Relaxed surfaces of AgGa2LiSe4 (I-4)

Miller indices refer to the conventional cell with roughly a = 5.9 Å, c = 10.8 Å. A slab's termination, or an adsorbate's site, needn't be the most stable one. Unless it was free, the lattice is the bulk crystal's, which may come from another functional.

A (101) slab (3 Ag, 6 Ga, 3 Li and 12 Se atoms), relaxed in r2SCAN+rVV10 with the first 10 atoms held:
24
Lattice="5.9135 0 0 -2.9567 6.1772 0 0 0 29.2217" pbc="T T F"
Se 1.435 5.354 11.638
Ag 2.957 3.347 12.392
Se 1.333 1.388 13.058
Li 0 5.728 13.69
Se -1.435 3.8 14.488
Ga 0 1.931 14.988
Se 4.58 0.014 15.577
Ga 2.957 4.312 16.286
Se 1.435 2.524 16.83
Ag 2.957 0.516 17.584
Se 0.939 4.147 7.586
Ag 2.808 5.626 8.07
Li 2.719 2.642 8.57
Se 1.628 0.524 9.374
Ga 0.098 4.711 9.715
Se -1.348 2.858 10.36
Ga -0.022 0.984 11.108
Se -1.638 4.733 18.23
Li 0.087 3.058 18.936
Se 4.637 1.013 19.598
Ga 2.983 5.192 20.222
Ga 2.642 1.331 20.786
Se 1.569 3.408 20.98
Se -1.34 5.751 21.895

A (101) slab (3 Ag, 6 Ga, 3 Li and 12 Se atoms), relaxed in r2SCAN+rVV10 with the first 10 atoms held:
24
Lattice="5.9135 0 0 -2.9567 6.1772 0 0 0 29.1779" pbc="T T F"
Li 0 5.728 11.594
Se -1.435 3.8 12.392
Ga 0 1.931 12.892
Se 4.58 0.014 13.48
Ga 2.957 4.312 14.19
Se 1.435 2.524 14.733
Ag 2.957 0.516 15.488
Se -1.623 4.734 16.153
Li 0 2.897 16.786
Se 4.479 0.97 17.584
Se 1.461 0.363 7.185
Se 4.512 2.722 8.058
Ga -0.388 4.828 8.275
Ga -0.02 0.964 8.944
Se 1.491 5.25 9.622
Ag 3.099 3.195 10.219
Se 1.301 1.377 10.939
Ga 2.954 5.293 18.081
Se 1.66 3.332 18.657
Ga 3.046 1.491 19.469
Se -1.443 5.809 19.885
Ag -0.312 3.406 20.277
Li -0.04 0.585 21.506
Se 3.935 1.995 21.591

A (110) slab (3 Ag, 6 Ga, 3 Li and 12 Se atoms), relaxed in r2SCAN+rVV10 with the first 8 atoms held:
24
Lattice="6.8484 0 0 -1.7422 6.6231 0 0 0 25.0589" pbc="T T F"
Se 0.248 2.617 11.381
Ag 0 0 11.453
Ga 2.553 3.312 11.453
Se 2.638 5.717 11.525
Se 3.619 2.399 13.41
Ga 3.424 0 13.544
Li -0.871 3.312 13.544
Se -0.588 5.824 13.677
Se 2.722 6.05 6.89
Se 0.045 2.458 7.312
Ga 6.422 0.167 7.761
Ag 2.336 3.712 7.772
Se -0.638 5.73 9.216
Li 1.764 6.559 9.199
Ga -0.865 3.323 9.352
Se 3.735 2.46 9.54
Se 2.839 5.878 15.512
Ga 0.01 0.053 15.635
Se 0.241 2.462 15.673
Ag 2.885 3.189 15.874
Ga 5.498 3.436 17.158
Li 3.281 0.123 17.474
Se -0.869 5.719 17.656
Se 3.729 2.477 18.223

A (102) slab (6 Ag, 12 Ga, 6 Li and 24 Se atoms), relaxed in r2SCAN+rVV10 with the first 16 atoms held:
48
Lattice="5.9135 0 0 0 16.0481 0 0 0 24.5888" pbc="T T F"
Se 1.435 3.631 11.197
Se 1.623 7.506 11.198
Ag 2.957 1.487 11.261
Ga 2.957 5.499 11.261
Ga 2.957 9.511 11.261
Li 2.957 13.523 11.261
Se 1.333 15.466 11.257
Se 1.522 11.441 11.393
Se 4.391 9.476 13.196
Se 4.58 13.351 13.197
Li 0 3.32 13.26
Se 4.29 5.263 13.256
Ag 0 7.332 13.26
Ga 0 11.344 13.26
Ga 0 15.356 13.26
Se 4.479 1.238 13.392
Se 1.313 8.056 6.941
Se 1.748 11.867 6.856
Se 1.121 3.766 7.068
Se 1.386 15.682 7.328
Li 2.663 1.907 7.548
Ag 2.446 5.876 7.752
Ga 2.509 9.778 7.765
Ga 2.638 13.794 7.863
Ga 0.109 3.702 9.142
Li 0.039 7.624 9.089
Ag 0.288 11.667 9.055
Se 4.568 1.696 9.203
Se 4.324 9.716 9.279
Se 4.499 13.742 9.269
Ga 5.888 15.792 9.295
Se 4.472 5.597 9.396
Se 1.632 3.103 15.159
Se 1.358 11.233 15.236
Se 1.468 15.268 15.179
Ga 2.96 5.053 15.255
Se 1.651 7.143 15.324
Li 2.948 9.289 15.31
Ga 3.043 1.083 15.377
Ag 3.272 13.282 15.503
Ga 5.548 7.132 16.479
Ag 5.555 2.802 16.738
Ga 5.479 11.184 16.772
Li 5.586 15.109 17.036
Se 4.398 5.22 17.179
Se 4.525 9.073 17.333
Se 4.011 0.944 17.48
Se 4.46 12.927 17.782
